Relaxed structures from a DFT study of these cases:
- atomic H on the Ru(10-10) surface; 1.4 H atoms/nm²
- subsurface interstitial H under the Ru(10-10) surface; 1.4 H atoms/nm²
- inward diffusion of H at the Ru(10-10) surface; 1.4 H atoms/nm²
- outward diffusion of H at the Ru(10-10) surface; 1.4 H atoms/nm²
- the transition state for diffusion of H into the Ru(10-10) surface; 1.4 H atoms/nm²

They can include metastable forms, forms that only their symmetry keeps from distorting, and reference structures, such as a clean host or a free molecule. Many lattices were held, and may come from another functional. Learned potentials proposed many of the starting structures, and made any amorphous part.

A slab (1 H and 60 Ru atoms), relaxed in rev-vdW-DF2 with the first 18 atoms held:
61
Lattice="8.127 0 0 0 8.5463 0 0 0 23.7" pbc="T T F"
Ru 1.355 1.068 5.5
Ru 4.064 1.068 5.5
Ru 6.772 1.068 5.5
Ru 1.355 5.341 5.5
Ru 4.064 5.341 5.5
Ru 6.772 5.341 5.5
Ru 0 3.205 6.282
Ru 2.709 3.205 6.282
Ru 5.418 3.205 6.282
Ru 0 7.478 6.282
Ru 2.709 7.478 6.282
Ru 5.418 7.478 6.282
Ru 0 1.068 7.846
Ru 2.709 1.068 7.846
Ru 5.418 1.068 7.846
Ru 0 5.341 7.846
Ru 2.709 5.341 7.846
Ru 5.418 5.341 7.846
Ru 1.354 3.205 8.595
Ru 4.064 3.205 8.595
Ru 6.772 3.205 8.595
Ru 1.354 7.479 8.594
Ru 4.063 7.479 8.595
Ru 6.773 7.479 8.595
Ru 1.354 1.07 10.18
Ru 4.062 1.07 10.18
Ru 6.774 1.07 10.18
Ru 1.354 5.344 10.178
Ru 4.062 5.344 10.178
Ru 6.773 5.344 10.178
Ru 5.418 3.203 10.948
Ru 0 3.207 10.955
Ru 2.708 3.207 10.955
Ru 0 7.48 10.954
Ru 2.708 7.48 10.954
Ru 5.418 7.482 10.95
Ru 0.002 1.073 12.544
Ru 2.707 1.073 12.544
Ru 5.418 1.07 12.546
Ru 2.71 5.339 12.541
Ru 5.418 5.35 12.538
Ru 8.126 5.339 12.541
Ru 1.354 3.208 13.317
Ru 4.073 3.21 13.296
Ru 6.763 3.21 13.296
Ru 1.354 7.482 13.306
Ru 4.06 7.48 13.305
Ru 6.776 7.48 13.304
Ru 1.355 1.064 14.87
Ru 4.065 1.072 14.858
Ru 6.772 1.071 14.858
Ru 1.355 5.347 14.855
Ru 4.069 5.342 14.853
Ru 6.767 5.341 14.853
Ru 5.418 3.201 15.539
Ru 2.713 7.472 15.54
Ru 5.418 7.491 15.542
Ru 8.122 7.472 15.54
Ru 2.712 3.229 15.568
Ru 8.124 3.229 15.568
H 1.354 2.33 16.475

A slab (1 H and 60 Ru atoms), relaxed in rev-vdW-DF2 with the first 18 atoms held:
61
Lattice="8.127 0 0 0 8.5463 0 0 0 23.7" pbc="T T F"
Ru 1.355 1.068 5.5
Ru 4.064 1.068 5.5
Ru 6.772 1.068 5.5
Ru 1.355 5.341 5.5
Ru 4.064 5.341 5.5
Ru 6.772 5.341 5.5
Ru 0 3.205 6.282
Ru 2.709 3.205 6.282
Ru 5.418 3.205 6.282
Ru 0 7.478 6.282
Ru 2.709 7.478 6.282
Ru 5.418 7.478 6.282
Ru 0 1.068 7.846
Ru 2.709 1.068 7.846
Ru 5.418 1.068 7.846
Ru 0 5.341 7.846
Ru 2.709 5.341 7.846
Ru 5.418 5.341 7.846
Ru 1.355 3.205 8.596
Ru 4.063 3.205 8.596
Ru 6.772 3.205 8.595
Ru 1.354 7.478 8.595
Ru 4.064 7.478 8.595
Ru 6.772 7.478 8.595
Ru 1.353 1.068 10.179
Ru 4.066 1.068 10.179
Ru 6.773 1.069 10.179
Ru 1.353 5.343 10.179
Ru 4.066 5.343 10.179
Ru 6.773 5.342 10.179
Ru 2.709 3.206 10.945
Ru 2.709 7.479 10.948
Ru 5.42 3.206 10.958
Ru 8.125 3.206 10.958
Ru -0.001 7.479 10.954
Ru 5.419 7.479 10.954
Ru 0.001 1.076 12.544
Ru 2.71 1.063 12.539
Ru 5.419 1.076 12.544
Ru 0.001 5.336 12.543
Ru 2.71 5.349 12.539
Ru 5.419 5.336 12.544
Ru 1.376 3.206 13.289
Ru 4.044 3.206 13.289
Ru 6.773 3.206 13.33
Ru 1.352 7.479 13.307
Ru 4.067 7.479 13.307
Ru 6.773 7.48 13.303
Ru 1.355 1.078 14.858
Ru 4.065 1.078 14.858
Ru 6.774 1.065 14.858
Ru 1.355 5.333 14.858
Ru 4.065 5.333 14.858
Ru 6.773 5.348 14.858
Ru 2.71 3.206 15.548
Ru 0.004 7.479 15.538
Ru 2.71 7.479 15.535
Ru 5.415 7.479 15.538
Ru 5.431 3.206 15.588
Ru 8.117 3.206 15.587
H 6.773 3.21 16.801

A slab (1 H and 60 Ru atoms), relaxed in rev-vdW-DF2 with the first 18 atoms held:
61
Lattice="8.127 0 0 0 8.5463 0 0 0 23.7" pbc="T T F"
Ru 1.355 1.068 5.5
Ru 4.064 1.068 5.5
Ru 6.772 1.068 5.5
Ru 1.355 5.341 5.5
Ru 4.064 5.341 5.5
Ru 6.772 5.341 5.5
Ru 0 3.205 6.282
Ru 2.709 3.205 6.282
Ru 5.418 3.205 6.282
Ru 0 7.478 6.282
Ru 2.709 7.478 6.282
Ru 5.418 7.478 6.282
Ru 0 1.068 7.846
Ru 2.709 1.068 7.846
Ru 5.418 1.068 7.846
Ru 0 5.341 7.846
Ru 2.709 5.341 7.846
Ru 5.418 5.341 7.846
Ru 1.355 3.205 8.595
Ru 4.063 3.205 8.595
Ru 6.772 3.205 8.595
Ru 1.355 7.477 8.594
Ru 4.063 7.477 8.594
Ru 6.772 7.478 8.594
Ru 1.355 1.069 10.178
Ru 4.063 1.069 10.178
Ru 6.772 1.069 10.177
Ru 1.355 5.342 10.181
Ru 4.062 5.342 10.181
Ru 6.772 5.341 10.177
Ru 0.001 3.208 10.95
Ru 5.417 3.208 10.95
Ru 2.709 3.205 10.953
Ru 0 7.477 10.952
Ru 2.709 7.479 10.954
Ru 5.418 7.477 10.952
Ru 0 1.069 12.536
Ru 2.709 1.073 12.541
Ru 5.419 1.069 12.536
Ru 0.005 5.342 12.545
Ru 2.709 5.344 12.546
Ru 5.414 5.342 12.546
Ru 1.355 3.204 13.31
Ru 4.063 3.204 13.31
Ru 6.773 3.205 13.299
Ru 1.351 7.483 13.302
Ru 4.067 7.483 13.302
Ru 6.773 7.481 13.302
Ru 1.346 1.061 14.857
Ru 4.072 1.061 14.857
Ru 6.774 1.067 14.852
Ru 6.773 5.342 14.858
Ru 1.335 5.353 14.868
Ru 4.085 5.352 14.868
Ru 2.71 3.176 15.537
Ru 5.43 3.196 15.535
Ru 8.116 3.196 15.536
Ru 2.71 7.504 15.544
Ru 5.426 7.48 15.546
Ru 8.119 7.48 15.546
H 2.71 4.879 16.189

A slab (1 H and 60 Ru atoms), relaxed in rev-vdW-DF2 with the first 18 atoms held:
61
Lattice="8.127 0 0 0 8.5463 0 0 0 23.7" pbc="T T F"
Ru 1.355 1.068 5.5
Ru 4.064 1.068 5.5
Ru 6.772 1.068 5.5
Ru 1.355 5.341 5.5
Ru 4.064 5.341 5.5
Ru 6.772 5.341 5.5
Ru 0 3.205 6.282
Ru 2.709 3.205 6.282
Ru 5.418 3.205 6.282
Ru 0 7.478 6.282
Ru 2.709 7.478 6.282
Ru 5.418 7.478 6.282
Ru 0 1.068 7.846
Ru 2.709 1.068 7.846
Ru 5.418 1.068 7.846
Ru 0 5.341 7.846
Ru 2.709 5.341 7.846
Ru 5.418 5.341 7.846
Ru 1.356 3.205 8.595
Ru 4.061 3.205 8.595
Ru 6.772 3.204 8.598
Ru 1.355 7.479 8.595
Ru 4.063 7.479 8.595
Ru 6.772 7.478 8.597
Ru 1.357 1.068 10.179
Ru 4.061 1.068 10.179
Ru 6.772 1.07 10.181
Ru 1.35 5.342 10.176
Ru 4.068 5.342 10.176
Ru 6.772 5.343 10.187
Ru 0.003 3.197 10.947
Ru 5.415 3.197 10.948
Ru 2.709 3.202 10.962
Ru 0.003 7.485 10.953
Ru 2.709 7.478 10.96
Ru 5.415 7.485 10.953
Ru 0.005 1.082 12.543
Ru 2.709 1.067 12.547
Ru 5.413 1.082 12.543
Ru 0.072 5.317 12.495
Ru 5.346 5.317 12.495
Ru 2.709 5.343 12.578
Ru 1.363 3.197 13.323
Ru 4.055 3.197 13.323
Ru 6.773 3.223 13.33
Ru 1.351 7.486 13.318
Ru 4.066 7.486 13.318
Ru 6.773 7.554 13.318
H 6.773 5.78 13.426
Ru 1.36 1.067 14.87
Ru 4.057 1.067 14.871
Ru 6.772 1.079 14.873
Ru 1.346 5.343 14.878
Ru 4.071 5.343 14.878
Ru 6.772 5.304 15.054
Ru 0.005 3.179 15.58
Ru 2.708 3.205 15.561
Ru 5.411 3.18 15.58
Ru 0.003 7.491 15.566
Ru 2.708 7.466 15.557
Ru 5.414 7.492 15.566

A slab (1 H and 60 Ru atoms), relaxed in rev-vdW-DF2 with the first 18 atoms held:
61
Lattice="8.127 0 0 0 8.5463 0 0 0 23.7" pbc="T T F"
Ru 1.355 1.068 5.5
Ru 4.064 1.068 5.5
Ru 6.772 1.068 5.5
Ru 1.355 5.341 5.5
Ru 4.064 5.341 5.5
Ru 6.772 5.341 5.5
Ru 0 3.205 6.282
Ru 2.709 3.205 6.282
Ru 5.418 3.205 6.282
Ru 0 7.478 6.282
Ru 2.709 7.478 6.282
Ru 5.418 7.478 6.282
Ru 0 1.068 7.846
Ru 2.709 1.068 7.846
Ru 5.418 1.068 7.846
Ru 0 5.341 7.846
Ru 2.709 5.341 7.846
Ru 5.418 5.341 7.846
Ru 1.355 3.199 8.591
Ru 4.065 3.204 8.596
Ru 6.771 3.204 8.596
Ru 1.354 7.481 8.589
Ru 4.065 7.478 8.598
Ru 6.771 7.478 8.598
Ru 1.354 1.074 10.179
Ru 4.067 1.076 10.182
Ru 6.768 1.076 10.182
Ru 1.354 5.318 10.152
Ru 4.07 5.339 10.181
Ru 6.766 5.339 10.181
Ru 2.735 7.502 10.942
Ru 8.1 7.502 10.942
Ru 2.713 3.203 10.959
Ru 5.418 3.205 10.959
Ru 8.123 3.203 10.959
Ru 5.418 7.478 10.958
H 1.355 6.414 11.724
Ru 5.418 1.071 12.548
Ru 2.712 1.073 12.552
Ru 8.124 1.073 12.552
Ru 2.733 5.322 12.57
Ru 5.418 5.342 12.552
Ru 8.104 5.322 12.57
Ru 1.355 3.202 13.324
Ru 4.069 3.2 13.319
Ru 6.767 3.2 13.319
Ru 4.074 7.483 13.323
Ru 6.762 7.483 13.323
Ru 1.354 7.502 13.355
Ru 1.355 1.08 14.876
Ru 4.064 1.071 14.873
Ru 6.772 1.071 14.873
Ru 1.355 5.338 14.887
Ru 4.068 5.34 14.874
Ru 6.769 5.34 14.874
Ru -0.001 3.206 15.562
Ru 2.71 3.206 15.561
Ru 5.418 3.201 15.559
Ru 2.711 7.478 15.56
Ru 5.418 7.481 15.558
Ru 8.124 7.478 15.56

A slab (1 H and 60 Ru atoms), relaxed in rev-vdW-DF2 with the first 18 atoms held:
61
Lattice="8.127 0 0 0 8.5463 0 0 0 23.7" pbc="T T F"
Ru 1.355 1.068 5.5
Ru 4.064 1.068 5.5
Ru 6.772 1.068 5.5
Ru 1.355 5.341 5.5
Ru 4.064 5.341 5.5
Ru 6.772 5.341 5.5
Ru 0 3.205 6.282
Ru 2.709 3.205 6.282
Ru 5.418 3.205 6.282
Ru 0 7.478 6.282
Ru 2.709 7.478 6.282
Ru 5.418 7.478 6.282
Ru 0 1.068 7.846
Ru 2.709 1.068 7.846
Ru 5.418 1.068 7.846
Ru 0 5.341 7.846
Ru 2.709 5.341 7.846
Ru 5.418 5.341 7.846
Ru 1.352 3.213 8.589
Ru 4.066 3.213 8.589
Ru 6.772 3.21 8.602
Ru 1.352 7.472 8.596
Ru 4.066 7.472 8.596
Ru 6.773 7.478 8.603
Ru 1.282 1.099 10.145
Ru 4.136 1.099 10.145
Ru 6.772 1.067 10.207
Ru 1.345 5.328 10.183
Ru 4.072 5.327 10.183
Ru 6.772 5.34 10.189
H 2.709 0.579 11.003
Ru 2.709 3.2 10.969
Ru 5.425 3.214 10.972
Ru 8.12 3.214 10.972
Ru 2.709 7.38 10.964
Ru 5.42 7.471 10.963
Ru 8.125 7.471 10.963
Ru 0.005 1.067 12.559
Ru 5.412 1.067 12.559
Ru 2.709 5.33 12.573
Ru 5.419 5.341 12.558
Ru 8.125 5.342 12.559
Ru 2.709 1.101 12.665
Ru 1.342 3.215 13.342
Ru 4.075 3.215 13.342
Ru 6.772 3.207 13.327
Ru 1.351 7.471 13.336
Ru 4.067 7.471 13.336
Ru 6.772 7.48 13.323
Ru 1.344 1.068 14.897
Ru 4.074 1.068 14.897
Ru 6.772 1.071 14.887
Ru 1.351 5.34 14.887
Ru 4.066 5.34 14.887
Ru 6.772 5.344 14.879
Ru 2.708 3.212 15.576
Ru 5.423 3.209 15.573
Ru 8.121 3.209 15.573
Ru 2.709 7.474 15.568
Ru 5.422 7.475 15.566
Ru 8.122 7.476 15.566

A slab (1 H and 60 Ru atoms), relaxed in rev-vdW-DF2 with the first 18 atoms held:
61
Lattice="8.127 0 0 0 8.5463 0 0 0 23.7" pbc="T T F"
Ru 1.355 1.068 5.5
Ru 4.064 1.068 5.5
Ru 6.772 1.068 5.5
Ru 1.355 5.341 5.5
Ru 4.064 5.341 5.5
Ru 6.772 5.341 5.5
Ru 0 3.205 6.282
Ru 2.709 3.205 6.282
Ru 5.418 3.205 6.282
Ru 0 7.478 6.282
Ru 2.709 7.478 6.282
Ru 5.418 7.478 6.282
Ru 0 1.068 7.846
Ru 2.709 1.068 7.846
Ru 5.418 1.068 7.846
Ru 0 5.341 7.846
Ru 2.709 5.341 7.846
Ru 5.418 5.341 7.846
Ru 1.355 3.205 8.596
Ru 4.063 3.205 8.593
Ru 6.771 3.205 8.595
Ru 1.355 7.478 8.595
Ru 4.063 7.477 8.594
Ru 6.772 7.478 8.595
Ru 1.355 1.067 10.179
Ru 4.064 1.07 10.178
Ru 6.772 1.067 10.179
Ru 1.353 5.341 10.183
Ru 4.063 5.343 10.18
Ru 6.774 5.341 10.183
Ru 0 3.201 10.948
Ru 2.708 3.207 10.955
Ru 5.418 3.207 10.955
Ru 0 7.482 10.953
Ru 2.71 7.479 10.953
Ru 5.417 7.479 10.953
Ru 2.71 1.066 12.539
Ru 5.415 1.066 12.539
Ru 8.126 1.067 12.539
Ru 2.713 5.349 12.545
Ru 5.412 5.348 12.545
Ru -0.001 5.353 12.522
Ru 1.382 3.19 13.3
Ru 4.063 3.207 13.304
Ru 6.743 3.19 13.3
Ru 1.357 7.484 13.306
Ru 4.063 7.485 13.309
Ru 6.769 7.483 13.306
H 0 4.338 14.23
Ru 1.363 1.07 14.864
Ru 4.063 1.07 14.863
Ru 6.763 1.069 14.863
Ru 4.063 5.34 14.87
Ru 1.407 5.389 14.897
Ru 6.72 5.388 14.897
Ru 8.125 3.141 15.584
Ru 2.717 3.206 15.551
Ru 5.409 3.205 15.551
Ru 0 7.485 15.561
Ru 2.713 7.503 15.559
Ru 5.412 7.502 15.558

A slab (1 H and 60 Ru atoms), relaxed in rev-vdW-DF2 with the first 18 atoms held:
61
Lattice="8.127 0 0 0 8.5463 0 0 0 23.7" pbc="T T F"
Ru 1.355 1.068 5.5
Ru 4.064 1.068 5.5
Ru 6.772 1.068 5.5
Ru 1.355 5.341 5.5
Ru 4.064 5.341 5.5
Ru 6.772 5.341 5.5
Ru 0 3.205 6.282
Ru 2.709 3.205 6.282
Ru 5.418 3.205 6.282
Ru 0 7.478 6.282
Ru 2.709 7.478 6.282
Ru 5.418 7.478 6.282
Ru 0 1.068 7.846
Ru 2.709 1.068 7.846
Ru 5.418 1.068 7.846
Ru 0 5.341 7.846
Ru 2.709 5.341 7.846
Ru 5.418 5.341 7.846
Ru 1.354 3.205 8.595
Ru 4.063 3.205 8.595
Ru 6.773 3.205 8.595
Ru 1.354 7.477 8.595
Ru 4.063 7.477 8.595
Ru 6.773 7.477 8.595
Ru 1.354 1.067 10.178
Ru 4.063 1.066 10.178
Ru 6.773 1.067 10.179
Ru 1.353 5.341 10.181
Ru 4.063 5.339 10.177
Ru 6.774 5.341 10.181
Ru 0 3.203 10.953
Ru 2.708 3.205 10.95
Ru 5.419 3.205 10.95
Ru 0 7.477 10.954
Ru 2.709 7.476 10.952
Ru 5.418 7.476 10.952
Ru 0 1.071 12.542
Ru 2.709 1.067 12.538
Ru 5.418 1.066 12.538
Ru 0 5.342 12.546
Ru 2.704 5.339 12.546
Ru 5.422 5.339 12.546
Ru 1.354 3.199 13.311
Ru 4.063 3.202 13.301
Ru 6.773 3.199 13.311
Ru 1.357 7.479 13.303
Ru 4.063 7.477 13.303
Ru 6.769 7.478 13.303
Ru 1.361 1.055 14.859
Ru 4.063 1.062 14.853
Ru 6.765 1.055 14.859
Ru 1.377 5.347 14.869
Ru 4.063 5.338 14.859
Ru 6.749 5.348 14.869
Ru 0 3.172 15.536
Ru 2.72 3.19 15.535
Ru 5.407 3.19 15.535
Ru 0 7.495 15.545
Ru 2.715 7.476 15.547
Ru 5.411 7.477 15.547
H 0 4.889 16.179

A slab (1 H and 60 Ru atoms), relaxed in rev-vdW-DF2 with the first 18 atoms held:
61
Lattice="8.127 0 0 0 8.5463 0 0 0 23.7" pbc="T T F"
Ru 1.355 1.068 5.5
Ru 4.064 1.068 5.5
Ru 6.772 1.068 5.5
Ru 1.355 5.341 5.5
Ru 4.064 5.341 5.5
Ru 6.772 5.341 5.5
Ru 0 3.205 6.282
Ru 2.709 3.205 6.282
Ru 5.418 3.205 6.282
Ru 0 7.478 6.282
Ru 2.709 7.478 6.282
Ru 5.418 7.478 6.282
Ru 0 1.068 7.846
Ru 2.709 1.068 7.846
Ru 5.418 1.068 7.846
Ru 0 5.341 7.846
Ru 2.709 5.341 7.846
Ru 5.418 5.341 7.846
Ru 1.354 3.206 8.599
Ru 4.062 3.204 8.594
Ru 6.774 3.204 8.594
Ru 1.354 7.478 8.597
Ru 4.055 7.478 8.593
Ru 6.78 7.478 8.593
Ru 1.354 1.071 10.186
Ru 4.053 1.078 10.177
Ru 6.782 1.077 10.177
Ru 1.354 5.341 10.187
Ru 4.061 5.334 10.179
Ru 6.775 5.334 10.178
Ru 5.418 3.193 10.949
Ru 5.418 7.508 10.865
Ru 0.001 3.204 10.96
Ru 2.707 3.204 10.96
Ru 2.711 7.476 10.965
Ru 8.124 7.476 10.965
H 5.418 7.007 12.518
Ru 0.007 1.079 12.55
Ru 2.701 1.079 12.55
Ru 5.418 1.064 12.553
Ru 0.002 5.332 12.554
Ru 2.706 5.332 12.554
Ru 5.418 5.252 12.553
Ru 1.354 3.206 13.32
Ru 4.051 3.194 13.327
Ru 6.784 3.194 13.327
Ru 1.354 7.478 13.308
Ru 3.972 7.511 13.375
Ru 6.864 7.511 13.375
Ru 1.354 1.073 14.88
Ru 4.063 1.083 14.89
Ru 6.772 1.083 14.89
Ru 1.354 5.335 14.879
Ru 4.064 5.338 14.878
Ru 6.771 5.338 14.879
Ru 0.005 3.204 15.568
Ru 2.704 3.204 15.568
Ru 5.417 3.201 15.567
Ru 0.004 7.473 15.579
Ru 2.704 7.473 15.579
Ru 5.418 7.472 15.572

A slab (1 H and 60 Ru atoms), relaxed in rev-vdW-DF2 with the first 18 atoms held:
61
Lattice="8.127 0 0 0 8.5463 0 0 0 23.7" pbc="T T F"
Ru 1.355 1.068 5.5
Ru 4.064 1.068 5.5
Ru 6.772 1.068 5.5
Ru 1.355 5.341 5.5
Ru 4.064 5.341 5.5
Ru 6.772 5.341 5.5
Ru 0 3.205 6.282
Ru 2.709 3.205 6.282
Ru 5.418 3.205 6.282
Ru 0 7.478 6.282
Ru 2.709 7.478 6.282
Ru 5.418 7.478 6.282
Ru 0 1.068 7.846
Ru 2.709 1.068 7.846
Ru 5.418 1.068 7.846
Ru 0 5.341 7.846
Ru 2.709 5.341 7.846
Ru 5.418 5.341 7.846
Ru 1.354 3.206 8.595
Ru 4.063 3.205 8.595
Ru 6.772 3.205 8.595
Ru 1.354 7.478 8.593
Ru 4.063 7.478 8.595
Ru 6.773 7.478 8.595
Ru 1.354 1.066 10.178
Ru 4.063 1.069 10.18
Ru 6.772 1.069 10.179
Ru 1.354 5.34 10.181
Ru 4.065 5.341 10.183
Ru 6.771 5.341 10.183
Ru 5.418 7.481 10.948
Ru 0.001 3.204 10.953
Ru 2.708 3.204 10.953
Ru 5.418 3.201 10.952
Ru 2.71 7.476 10.956
Ru 8.126 7.476 10.956
Ru 0.002 1.072 12.539
Ru 2.707 1.072 12.539
Ru 5.418 1.07 12.54
Ru 0.005 5.335 12.545
Ru 2.704 5.335 12.545
Ru 5.418 5.328 12.524
Ru 1.354 3.199 13.31
Ru 4.061 3.2 13.307
Ru 6.775 3.199 13.307
Ru 1.354 7.476 13.302
Ru 4.034 7.494 13.3
Ru 6.802 7.494 13.3
H 5.418 6.354 14.221
Ru 1.354 1.065 14.863
Ru 4.055 1.067 14.864
Ru 6.78 1.066 14.864
Ru 1.354 5.343 14.869
Ru 4.012 5.297 14.899
Ru 6.824 5.297 14.899
Ru 0.005 3.18 15.557
Ru 2.703 3.18 15.557
Ru 5.418 3.198 15.56
Ru 0.009 7.478 15.552
Ru 2.7 7.478 15.552
Ru 5.417 7.54 15.587
